Relaxed structures from a DFT study of these cases:
- an O vacancy near the interface of amorphous Al2O3 on amorphous InGaZn4O7
- an O vacancy with added H and F near the interface of amorphous Al2O3 on amorphous InGaZn4O7

They can include metastable forms and reference structures, such as a clean host or a free molecule. Learned potentials proposed many of the starting structures, and made any amorphous part.

A periodic cell (Al52FGa11HIn11O154Zn44, charge +2), relaxed in r2SCAN:
274
Lattice="11 0 0 0 11 0 0 0 25.5228" pbc="T T T"
O 2.184 0.319 0.003
Al 3.627 1.35 0.056
Zn 3.579 4.39 0.055
Zn 0.562 1.324 0.22
O 5.532 3.895 0.169
O 8.567 7.744 0.178
Al 10.694 4.57 0.37
Zn 2.252 6.973 0.396
Zn 10.521 7.89 0.441
Zn 5.101 8.638 0.395
Ga 6.646 0.495 0.528
O 7.005 9.724 0.593
In 7.567 5.81 0.664
O 3.218 8.839 0.798
Zn 8.62 2.306 1.42
O 3 5.595 1.445
O 6.025 7.194 1.438
O 3.96 1.878 1.712
O 10.424 1.558 1.84
O 6.878 1.367 2.132
O 7.768 3.988 2.064
O 0.889 7.6 2.09
In 7.753 8.447 2.134
O 10.858 4.469 2.161
In 5.713 3.197 2.269
Zn 4.469 6.521 2.379
Zn 1.365 5.693 2.586
O 8.723 6.606 2.578
Zn 2.374 8.895 2.631
Zn 10.701 10.894 2.785
O 9.547 9.355 2.976
O 1.676 10.684 3.041
Ga 3.063 0.959 3.056
Zn 0.337 2.769 3.178
O 4.883 4.878 3.316
Zn 10.489 7.666 3.505
In 8.953 4.815 3.638
O 3.811 7.911 3.625
O 6.966 9.588 3.667
O 2.162 2.42 3.833
O 4.404 10.983 3.842
Zn 6.32 0.625 3.861
O 5.48 2.516 4.389
Zn 5.272 8.969 4.439
O 1.962 5.464 4.453
In 3.448 3.845 4.645
Ga 8.661 10.013 4.622
O 10.204 3.368 4.72
O 10.301 0.167 4.797
Zn 5.75 5.765 4.813
O 0.955 8.399 4.83
O 9.964 6.329 5.054
Zn 2.627 7.298 5.072
Zn 1.086 10.355 5.097
O 7.571 5.021 5.269
O 7.683 0.444 5.366
O 6.362 7.389 5.566
Zn 4.304 0.524 5.717
In 0.385 4.832 5.744
Zn 9.427 1.589 5.891
Ga 8.138 6.863 5.908
O 8.919 8.659 5.861
O 4.647 4.684 6.086
O 2.438 0.231 6.203
In 6.448 3.265 6.165
O 5.085 9.764 6.219
In 10.791 7.973 6.558
O 1.828 3.578 6.668
O 3.267 7.734 6.836
Zn 6.663 10.794 6.914
Zn 1.495 1.663 6.962
O 5.414 1.47 7.056
O 8.199 2.493 7.129
Zn 5.324 8.127 7.207
O 0.582 6.174 7.428
Zn 2.814 9.606 7.432
O 10.703 1.492 7.587
O 0.803 9.416 7.582
O 8.695 6.844 7.744
Zn 4.665 5.134 7.961
O 6.226 4.043 8.219
Zn 2.33 6.831 8.227
Zn 4.211 1.204 8.549
Zn 9.681 2.884 8.508
Ga 1.954 3.849 8.514
O 5.58 6.777 8.543
O 6.789 9.675 8.481
Zn 0.029 10.841 8.593
Zn 6.957 2.319 8.729
Zn 7.277 5.633 8.816
O 2.584 2.167 8.946
Zn 10.226 5.725 8.885
O 3.863 10.323 8.94
O 3.101 5.137 9.122
In 8.36 8.486 9.096
O 8.772 4.489 9.334
O 0.376 4.013 9.415
O 9.496 10.136 9.697
O 5.646 1.434 9.934
O 2.437 7.725 9.888
O 8.531 2.052 10.043
Zn 5.713 10.283 10.068
O 10.418 7.139 10.215
O 1.173 10.985 10.201
O 7.505 7.119 10.45
Zn 5.498 7.365 10.367
In 2.851 9.652 10.692
Ga 8.564 0.389 10.804
In 2.083 1.72 10.962
Ga 8.397 3.675 11.047
Ga 1.061 7.303 10.993
Zn 3.441 5.205 11.125
O 4.781 8.916 11.282
Zn 10.806 10.025 11.331
Ga 5.429 2.495 11.383
O 6.603 3.926 11.397
Zn 0.369 4.425 11.355
O 7.104 10.559 11.442
O 3.75 3.276 11.642
Zn 9.01 6.948 11.688
O 9.547 4.907 11.847
O 3.346 0.359 11.925
O 4.903 6.196 11.931
O 1.661 5.81 11.996
O 1.161 8.836 12.007
O 9.816 0.444 12.139
O 0.728 2.705 12.185
Zn 6.506 5.435 12.625
O 9.334 8.633 12.645
O 8.38 2.527 12.924
Zn 7.662 9.508 12.918
Zn 4.688 7.891 12.972
O 5.552 1.646 13.149
Ga 10.168 1.995 13.12
Al 4.025 0.588 13.5
Zn 10.976 8.66 13.629
Zn 4.072 3.415 13.667
O 7.922 6.206 13.656
Zn 9.58 5.24 13.781
Al 1.863 6.163 13.898
O 2.963 7.572 13.85
Ga 7.199 1.696 14.026
O 0.086 6.711 14.103
O 6.365 8.42 14.102
Zn 1.516 2.654 14.184
O 2.579 4.52 14.189
O 0.181 1.206 14.396
O 3.24 1.808 14.423
O 10.459 3.692 14.368
F 5.898 4.257 14.384
O 4.195 10.03 14.404
O 7.212 10.793 14.562
O 1.207 9.609 14.852
Al 7.566 7.348 14.977
Al 2.83 8.911 14.975
Al 5.788 9.805 15.268
Al 0.332 10.985 15.57
O 7.766 1.867 15.83
O 9.11 7.772 15.842
O 1.629 6.122 15.885
Al 10.973 6.817 15.945
Al 2.656 4.679 16.034
O 4.22 5.702 15.972
O 9.674 10.394 15.986
Al 8.11 0.166 16.102
Al 10.685 3.786 16.082
Al 5.848 4.881 16.12
O 1.43 3.308 16.234
O 6.68 6.475 16.19
O 4.733 3.339 16.499
O 10.059 5.42 16.547
O 5.39 0.159 16.576
O 3.196 8.387 16.617
O 6.527 8.966 16.68
O 0.897 0.578 17.04
O 7.386 4.222 16.96
Al 9.711 8.958 17.028
O 0.307 8.204 17.082
H 4.167 3.788 17.232
Al 4.939 1.718 17.262
O 9.821 2.904 17.258
Al 3.574 6.556 17.424
Al 1.639 2.026 17.501
Al 7.977 2.584 17.551
Al 8.601 5.336 17.595
O 7.744 0.006 17.82
Al 6.451 7.468 17.787
O 3.305 1.531 17.928
O 3.048 4.693 17.851
Al 1.891 8.617 17.863
Al 6.114 10.238 18.032
O 6.266 2.324 18.308
O 5.087 6.464 18.399
O 7.826 6.619 18.533
O 2.45 7.165 18.637
O 9.47 9.427 18.709
O 2.214 10.032 18.826
O 1.12 2.945 18.907
O 5.892 8.782 19.036
O 8.827 1.904 19.117
Al 10.23 3.064 19.128
O 9.189 4.569 19.131
Al 8.961 0.149 19.302
O 5.1 0.159 19.32
Al 3.321 0.334 19.257
Al 2.521 4.187 19.479
Al 5.804 3.108 19.8
O 3.982 3.13 20.068
O 6.502 4.712 20.087
O 1.152 5.278 20.073
Al 5.219 5.93 20.097
O 0.743 8.396 20.122
Al 10.013 8.5 20.092
Al 8.206 5.624 20.192
O 10.682 0.243 20.281
Al 2.036 6.949 20.353
Al 1.19 10.134 20.437
O 9.332 6.997 20.486
O 3.583 5.583 20.617
Al 5.018 8.644 20.59
O 7.747 10.788 20.582
O 2.451 0.419 20.794
Al 6.111 0.36 20.921
O 10.572 3.017 20.95
O 3.294 8.336 20.985
O 5.895 2.078 21.207
O 5.867 7.173 21.183
Al 0.608 4.344 21.442
Al 10.748 1.419 21.695
O 9.544 9.186 21.669
O 5.276 9.99 21.662
Al 4.201 2.654 21.86
O 2.244 3.725 22.04
O 8.402 5.541 22.054
O 1.84 6.622 22.149
Al 9.04 7.289 22.221
Al 8.408 10.466 22.254
O 0.966 10.051 22.364
O 9.229 1.121 22.529
Al 3.307 5.34 22.525
Al 2.354 0.312 22.597
O 3.954 1.149 22.776
O 4.73 4.101 22.805
Al 2.971 8.073 22.768
O 6.832 0.312 22.995
O 1.071 1.609 22.952
O 10.821 4.78 22.981
O 7.637 7.952 23.007
Al 5.982 7.227 23.099
O 4.22 6.837 23.151
O 10.451 7.48 23.295
O 7.564 3.374 23.403
Al 8.981 4.559 23.362
Al 10.628 9.303 23.395
Al 5.065 10.561 23.408
O 3.26 9.843 23.504
Al 7.895 1.653 23.562
Al 0.836 6.342 23.682
Al 1.654 3.258 23.796
O 8.974 9.944 23.918
Al 6.052 4.218 23.999
O 2.291 5.079 24.087
O 5.757 8.867 24.104
O 6.544 5.884 24.209
O 1.948 7.855 24.243
Al 7.707 8.887 24.574
O 3.046 2.737 24.759
Al 2.13 9.568 25.034
O 5.052 0.41 25.098
O 0.415 3.153 25.133
O 9.088 4.722 25.14
O 0.308 9.533 25.103
O 8.016 1.466 25.286
O 0.356 6.133 25.445

A periodic cell (Al52FGa11HIn11O154Zn44), relaxed in r2SCAN:
274
Lattice="11 0 0 0 11 0 0 0 25.5228" pbc="T T T"
Al 3.613 1.347 0.037
Zn 3.559 4.394 0.057
Zn 0.546 1.333 0.204
O 5.505 3.89 0.153
O 8.552 7.745 0.163
Al 10.668 4.572 0.35
Zn 2.212 6.978 0.403
Zn 5.079 8.626 0.389
Ga 6.625 0.487 0.523
Zn 10.496 7.892 0.461
O 6.992 9.717 0.583
In 7.545 5.798 0.675
O 3.197 8.851 0.781
Zn 8.6 2.289 1.427
O 2.978 5.599 1.436
O 5.99 7.194 1.425
O 3.95 1.85 1.695
O 10.407 1.538 1.806
O 7.736 3.965 2.043
O 6.856 1.353 2.121
O 10.845 4.452 2.135
O 0.879 7.588 2.084
In 7.736 8.433 2.134
In 5.687 3.186 2.276
Zn 4.449 6.508 2.394
O 8.657 6.561 2.531
Zn 1.352 5.661 2.599
Zn 2.374 8.883 2.626
Zn 10.684 10.879 2.759
O 9.546 9.321 2.968
O 1.674 10.675 3.001
Ga 3.064 0.952 3.061
Zn 0.325 2.75 3.17
O 4.84 4.852 3.314
Zn 10.511 7.662 3.527
In 8.94 4.788 3.617
O 3.799 7.911 3.627
O 6.973 9.6 3.658
O 2.148 2.4 3.826
Zn 6.321 0.636 3.869
O 4.4 10.967 3.853
O 5.479 2.5 4.398
Zn 5.269 8.985 4.417
O 1.935 5.451 4.466
Ga 8.67 10.009 4.624
O 10.177 3.331 4.701
In 3.417 3.826 4.71
O 10.306 0.155 4.772
Zn 5.764 5.724 4.778
O 0.959 8.417 4.845
O 9.941 6.349 5.014
Zn 1.105 10.377 5.034
Zn 2.601 7.268 5.066
O 7.703 0.464 5.344
O 7.575 4.993 5.264
O 6.375 7.373 5.49
Zn 4.309 0.505 5.738
In 0.35 4.806 5.772
Zn 9.439 1.61 5.864
Ga 8.154 6.851 5.872
O 8.903 8.685 5.911
O 4.678 4.689 6.103
O 2.433 0.202 6.195
In 6.459 3.26 6.174
O 5.141 9.745 6.24
In 10.803 8.002 6.579
O 1.879 3.561 6.666
O 3.254 7.714 6.832
Zn 1.492 1.656 6.95
Zn 6.7 10.816 6.896
O 5.421 1.468 7.073
O 8.207 2.481 7.147
Zn 5.26 8.009 7.076
O 0.593 6.19 7.432
Zn 2.8 9.592 7.409
O 10.708 1.46 7.598
O 8.678 6.795 7.719
O 0.832 9.359 7.708
Zn 4.676 5.117 7.987
O 6.228 4.014 8.266
Zn 2.322 6.821 8.257
Zn 9.702 2.905 8.483
Ga 1.981 3.841 8.521
O 5.619 6.794 8.513
Zn 4.22 1.232 8.56
O 6.956 9.927 8.576
Zn 0.051 10.835 8.63
Zn 6.966 2.271 8.729
Zn 7.301 5.614 8.781
Zn 10.268 5.718 8.885
O 3.842 10.334 8.913
O 2.598 2.159 8.984
In 8.368 8.488 8.988
O 3.127 5.122 9.163
O 0.402 3.994 9.431
O 8.797 4.5 9.357
O 9.522 10.082 9.777
O 2.522 7.677 9.941
Zn 5.633 10.241 9.934
O 5.67 1.405 10.001
O 8.546 2.057 10.06
O 10.518 7.072 10.269
Zn 5.528 7.362 10.347
O 1.149 10.983 10.272
O 7.544 7.185 10.435
In 2.839 9.641 10.665
Ga 8.658 0.399 10.768
In 2.091 1.727 10.994
Ga 8.422 3.696 11.055
Ga 1.15 7.249 11.058
Zn 3.474 5.181 11.191
O 4.835 8.959 11.246
Ga 5.401 2.579 11.365
O 6.626 3.952 11.405
Zn 0.396 4.431 11.364
Zn 10.817 9.961 11.403
Zn 9.049 6.949 11.645
O 7.138 10.596 11.57
O 3.746 3.272 11.735
O 3.407 0.335 11.85
O 9.574 4.907 11.883
O 4.948 6.236 11.92
H 6.552 0.261 11.972
O 1.232 8.804 12.046
O 1.717 5.768 12.091
O 9.784 0.401 12.206
O 0.701 2.693 12.202
Zn 6.56 5.487 12.618
O 9.456 8.626 12.64
O 8.386 2.53 12.939
Zn 4.733 7.93 12.953
O 5.597 1.565 13.126
Ga 10.165 1.991 13.14
Zn 7.867 9.506 13.099
Al 4.013 0.529 13.446
O 7.99 6.269 13.644
Zn 0.079 8.58 13.682
Zn 9.645 5.298 13.812
Zn 4.2 3.267 13.922
O 3.037 7.547 13.892
Al 2.005 6.09 14.013
Ga 7.207 1.776 14.087
O 6.418 8.448 14.102
Zn 1.519 2.699 14.171
O 0.223 6.681 14.244
F 6.112 4.31 14.318
O 2.682 4.442 14.253
O 0.155 1.244 14.448
O 3.142 1.659 14.361
O 10.489 3.735 14.411
O 4.235 9.993 14.352
O 7.251 10.813 14.574
O 1.258 9.64 14.849
Al 7.566 7.341 15
Al 2.869 8.916 14.975
Al 5.798 9.832 15.267
Al 0.36 10.994 15.576
O 7.809 1.878 15.847
O 9.045 7.806 15.877
O 4.662 3.266 16.04
O 4.303 5.704 16.006
O 1.828 6.038 16.008
O 9.702 10.392 15.982
Al 8.151 0.176 16.112
Al 10.742 3.786 16.125
Al 2.936 4.454 16.131
Al 5.859 4.835 16.086
Al 0.198 6.728 16.068
O 6.707 6.455 16.209
O 1.474 3.265 16.263
O 5.366 0.206 16.537
O 10.127 5.436 16.617
O 3.204 8.437 16.62
O 6.444 8.979 16.686
O 7.406 4.227 16.935
Al 9.735 8.942 17.011
O 0.883 0.545 17.082
Al 4.848 1.838 17.066
O 0.347 8.207 17.079
O 9.833 2.901 17.271
Al 3.489 6.487 17.413
Al 1.615 2.005 17.532
Al 7.954 2.607 17.55
Al 8.584 5.386 17.573
O 7.727 0.013 17.81
Al 6.399 7.487 17.783
O 3.3 1.554 17.902
O 3.071 4.698 17.924
Al 1.934 8.669 17.865
Al 6.069 10.285 18.013
O 6.157 2.401 18.182
O 5.019 6.543 18.419
O 7.776 6.628 18.546
O 2.413 7.192 18.634
O 9.481 9.439 18.69
O 2.242 10.066 18.848
O 1.09 2.932 18.933
O 5.907 8.827 19.045
O 8.767 1.922 19.113
Al 10.194 3.079 19.129
O 9.149 4.583 19.115
O 5.102 0.183 19.34
Al 8.944 0.158 19.287
Al 3.339 0.394 19.265
Al 2.502 4.182 19.495
Al 5.729 3.102 19.729
O 6.444 4.701 20.047
O 3.929 3.085 20.099
O 1.118 5.293 20.063
Al 5.177 5.936 20.073
O 0.733 8.428 20.129
Al 10.005 8.513 20.083
Al 8.158 5.641 20.169
O 10.668 0.271 20.268
Al 2.013 6.958 20.343
Al 1.185 10.163 20.431
O 9.322 7.005 20.467
O 3.557 5.569 20.624
Al 5.012 8.646 20.571
O 7.748 10.795 20.576
O 2.442 0.447 20.799
Al 6.11 0.358 20.921
O 10.523 3.037 20.954
O 3.29 8.331 20.978
O 5.907 2.089 21.158
O 5.85 7.165 21.17
Al 0.562 4.372 21.434
Al 10.735 1.438 21.69
O 9.528 9.197 21.655
O 5.275 9.981 21.659
Al 4.243 2.633 21.855
O 2.181 3.76 22.036
O 8.357 5.556 22.027
O 1.819 6.636 22.14
Al 9.022 7.299 22.2
Al 8.399 10.476 22.247
O 0.943 10.077 22.362
O 9.221 1.128 22.529
Al 3.276 5.333 22.514
Al 2.342 0.325 22.6
O 3.96 1.144 22.771
O 4.706 4.091 22.801
Al 2.962 8.066 22.758
O 1.061 1.624 22.938
O 6.817 0.326 22.97
O 10.77 4.822 22.962
O 7.62 7.96 22.991
O 4.205 6.826 23.142
Al 5.968 7.222 23.082
Al 8.939 4.583 23.346
O 10.432 7.494 23.275
O 7.538 3.38 23.385
Al 10.611 9.31 23.391
Al 5.052 10.547 23.398
O 3.247 9.837 23.483
Al 7.88 1.663 23.554
Al 0.811 6.354 23.672
Al 1.643 3.267 23.782
O 8.954 9.948 23.908
Al 6.028 4.222 23.997
O 2.268 5.087 24.084
O 5.74 8.862 24.094
O 6.533 5.883 24.192
O 1.933 7.856 24.233
Al 7.692 8.883 24.568
O 3.03 2.741 24.748
Al 2.111 9.565 25.016
O 5.037 0.4 25.08
O 0.393 3.162 25.101
O 9.062 4.726 25.121
O 0.289 9.527 25.096
O 7.987 1.466 25.273
O 0.326 6.141 25.429
O 2.164 0.327 25.459

A periodic cell (Al52FGa11HIn11O154Zn44), relaxed in r2SCAN:
274
Lattice="11 0 0 0 11 0 0 0 25.5228" pbc="T T T"
Al 3.614 1.345 0.039
Zn 3.562 4.379 0.068
O 5.509 3.876 0.152
O 8.558 7.739 0.165
Zn 0.549 1.317 0.251
Al 10.679 4.557 0.363
Zn 2.211 6.991 0.44
Zn 5.079 8.625 0.411
Ga 6.625 0.484 0.53
Zn 10.498 7.875 0.481
O 6.994 9.714 0.593
In 7.552 5.788 0.685
O 3.196 8.851 0.797
Zn 8.604 2.283 1.441
O 2.985 5.588 1.437
O 5.998 7.186 1.424
O 3.943 1.859 1.691
O 10.401 1.526 1.831
O 6.857 1.354 2.125
O 7.729 3.957 2.052
O 10.848 4.449 2.141
O 0.881 7.583 2.071
In 7.74 8.426 2.148
In 5.676 3.176 2.293
Zn 4.46 6.495 2.397
O 8.667 6.554 2.519
Zn 1.354 5.656 2.605
Zn 2.364 8.89 2.669
Zn 10.716 10.876 2.82
O 9.545 9.323 2.983
O 1.677 10.679 3.011
Ga 3.056 0.947 3.062
Zn 0.324 2.75 3.179
O 4.864 4.852 3.335
Zn 10.52 7.666 3.529
In 8.931 4.792 3.626
O 3.809 7.897 3.621
O 6.972 9.571 3.682
Zn 6.351 0.589 3.848
O 2.155 2.42 3.802
O 4.426 10.951 3.786
O 5.432 2.462 4.433
Zn 5.235 9.002 4.441
O 1.935 5.466 4.465
Ga 8.676 10.001 4.644
O 10.172 3.339 4.7
In 3.406 3.842 4.709
O 10.31 0.147 4.804
Zn 5.741 5.782 4.816
O 0.984 8.406 4.803
O 9.938 6.352 5.013
Zn 2.63 7.272 5.083
Zn 1.09 10.361 5.206
O 7.558 5.02 5.257
O 7.692 0.443 5.361
Zn 4.386 0.665 5.639
O 6.378 7.412 5.555
In 0.343 4.825 5.768
Zn 9.443 1.62 5.861
Ga 8.156 6.864 5.897
O 8.927 8.68 5.924
O 2.532 0.327 6.134
O 4.674 4.697 6.098
In 6.466 3.288 6.17
O 5.04 9.809 6.229
O 1.89 3.608 6.646
In 10.832 8.012 6.559
O 3.314 7.742 6.823
Zn 1.523 1.696 6.927
Zn 6.666 10.803 6.911
O 5.478 1.488 7.091
O 8.22 2.508 7.127
Zn 5.369 8.131 7.187
Zn 2.982 9.677 7.317
O 0.605 6.226 7.432
O 0.895 9.557 7.409
O 10.736 1.519 7.561
O 8.674 6.794 7.737
Zn 4.68 5.143 7.97
Zn 2.365 6.862 8.216
O 6.233 4.041 8.252
Zn 4.231 1.235 8.54
Zn 9.704 2.914 8.474
Ga 1.978 3.874 8.499
O 6.794 9.667 8.468
Zn 0.062 10.859 8.545
O 5.59 6.79 8.55
Zn 6.976 2.301 8.713
Zn 7.286 5.633 8.8
Zn 10.243 5.734 8.854
O 3.905 10.351 8.944
O 2.615 2.197 8.951
In 8.383 8.48 9.041
O 3.115 5.163 9.136
O 8.791 4.503 9.343
O 0.402 4.023 9.414
O 9.532 10.134 9.678
O 5.665 1.436 9.948
O 2.444 7.752 9.887
O 8.566 2.054 10.044
Zn 5.735 10.295 10.052
O 10.438 7.141 10.211
O 1.197 10.995 10.172
Zn 5.522 7.385 10.366
O 7.519 7.15 10.457
In 2.875 9.672 10.666
Ga 8.59 0.381 10.782
In 2.092 1.74 10.943
Ga 8.42 3.686 11.025
Ga 1.079 7.304 10.989
Zn 3.461 5.213 11.111
Zn 0.385 4.429 11.341
O 4.794 8.932 11.294
Zn 10.85 10.038 11.282
Ga 5.448 2.5 11.386
O 6.633 3.918 11.427
O 7.121 10.576 11.442
O 3.773 3.288 11.66
Zn 9.031 6.95 11.657
O 3.317 0.364 11.947
O 9.563 4.914 11.855
O 4.914 6.202 11.94
O 1.675 5.82 12.015
O 1.156 8.837 12.014
O 9.827 0.403 12.145
O 0.726 2.7 12.195
Zn 6.524 5.443 12.617
O 9.299 8.571 12.726
Zn 7.65 9.493 12.894
O 8.4 2.51 12.951
Zn 4.686 7.892 12.963
Ga 10.175 1.966 13.102
O 5.553 1.636 13.163
Al 4.017 0.603 13.508
Zn 10.975 8.663 13.619
Zn 4.07 3.426 13.658
O 7.913 6.165 13.705
Zn 9.591 5.245 13.778
Al 1.874 6.168 13.894
O 2.972 7.576 13.87
Ga 7.204 1.68 14.026
O 0.111 6.715 14.141
O 6.359 8.415 14.115
Zn 1.507 2.668 14.173
O 2.576 4.528 14.208
O 0.168 1.22 14.42
O 3.236 1.823 14.44
O 10.488 3.716 14.383
F 5.891 4.247 14.401
O 4.191 10.043 14.418
O 7.212 10.784 14.579
O 1.206 9.616 14.86
Al 7.569 7.343 14.979
Al 2.83 8.924 14.978
Al 5.785 9.802 15.268
Al 0.329 10.987 15.577
O 7.761 1.861 15.847
O 1.656 6.13 15.94
O 9.096 7.766 15.875
Al 2.663 4.669 16.043
O 4.223 5.7 15.982
Al 10.996 6.813 15.968
O 9.673 10.397 16.002
Al 8.105 0.161 16.112
Al 10.693 3.796 16.093
Al 5.848 4.884 16.117
O 6.679 6.479 16.205
O 1.434 3.307 16.252
O 4.726 3.346 16.519
O 5.382 0.162 16.587
O 10.072 5.427 16.581
O 3.193 8.401 16.624
O 6.497 8.965 16.693
O 7.386 4.225 16.961
Al 9.708 8.957 17.034
O 0.896 0.574 17.052
O 0.308 8.214 17.092
Al 4.933 1.721 17.264
O 9.823 2.908 17.262
H 4.166 3.797 17.258
Al 3.548 6.557 17.415
Al 1.637 2.023 17.509
Al 7.976 2.589 17.548
Al 8.593 5.348 17.596
Al 6.434 7.468 17.79
O 7.736 10.988 17.828
O 3.301 1.527 17.937
O 3.05 4.688 17.868
Al 1.891 8.628 17.866
Al 6.1 10.238 18.04
O 6.265 2.321 18.31
O 5.063 6.474 18.402
O 7.805 6.616 18.547
O 2.437 7.171 18.64
O 9.466 9.422 18.716
O 2.21 10.034 18.838
O 1.115 2.938 18.918
O 5.887 8.782 19.047
O 8.822 1.897 19.11
Al 10.221 3.063 19.126
O 9.171 4.565 19.132
Al 8.951 0.143 19.303
O 5.093 0.158 19.335
Al 3.317 0.335 19.272
Al 2.516 4.185 19.495
Al 5.796 3.099 19.802
O 3.976 3.116 20.07
O 6.486 4.705 20.081
O 1.136 5.279 20.067
Al 5.203 5.924 20.092
O 0.736 8.398 20.131
Al 10.007 8.494 20.097
Al 8.189 5.623 20.192
O 10.673 0.243 20.281
Al 2.025 6.947 20.353
Al 1.179 10.134 20.449
O 9.33 6.989 20.484
O 3.569 5.571 20.609
Al 5.01 8.633 20.593
O 7.739 10.785 20.582
O 2.441 0.413 20.805
Al 6.107 0.353 20.946
O 10.554 3.016 20.945
O 3.287 8.324 20.984
O 5.892 2.075 21.209
O 5.858 7.16 21.18
Al 0.59 4.346 21.438
Al 10.736 1.421 21.694
O 9.53 9.182 21.663
O 5.269 9.974 21.665
Al 4.195 2.644 21.861
O 2.229 3.723 22.019
O 8.382 5.54 22.047
O 1.831 6.617 22.144
Al 9.028 7.286 22.22
Al 8.401 10.459 22.256
O 0.946 10.053 22.371
O 9.216 1.118 22.526
Al 3.293 5.328 22.524
Al 2.339 0.309 22.614
O 3.948 1.137 22.767
O 4.72 4.097 22.791
Al 2.964 8.059 22.772
O 1.061 1.615 22.931
O 6.819 0.306 22.976
O 10.798 4.782 22.967
O 7.624 7.954 22.999
O 4.213 6.822 23.141
Al 5.974 7.216 23.104
O 10.446 7.475 23.278
O 7.547 3.367 23.386
Al 8.959 4.558 23.36
Al 10.617 9.292 23.41
Al 5.051 10.535 23.412
O 3.251 9.824 23.49
Al 7.88 1.649 23.562
Al 0.828 6.337 23.687
Al 1.643 3.252 23.791
O 8.961 9.939 23.915
Al 6.035 4.211 24.001
O 2.272 5.065 24.072
O 5.742 8.853 24.106
O 6.54 5.872 24.196
O 1.944 7.839 24.244
Al 7.696 8.878 24.582
O 3.046 2.735 24.733
Al 2.114 9.556 25.033
O 5.038 0.395 25.082
O 0.405 3.143 25.118
O 9.073 4.71 25.129
O 0.295 9.509 25.104
O 7.989 1.457 25.279
O 2.164 0.325 25.442
O 0.335 6.123 25.432
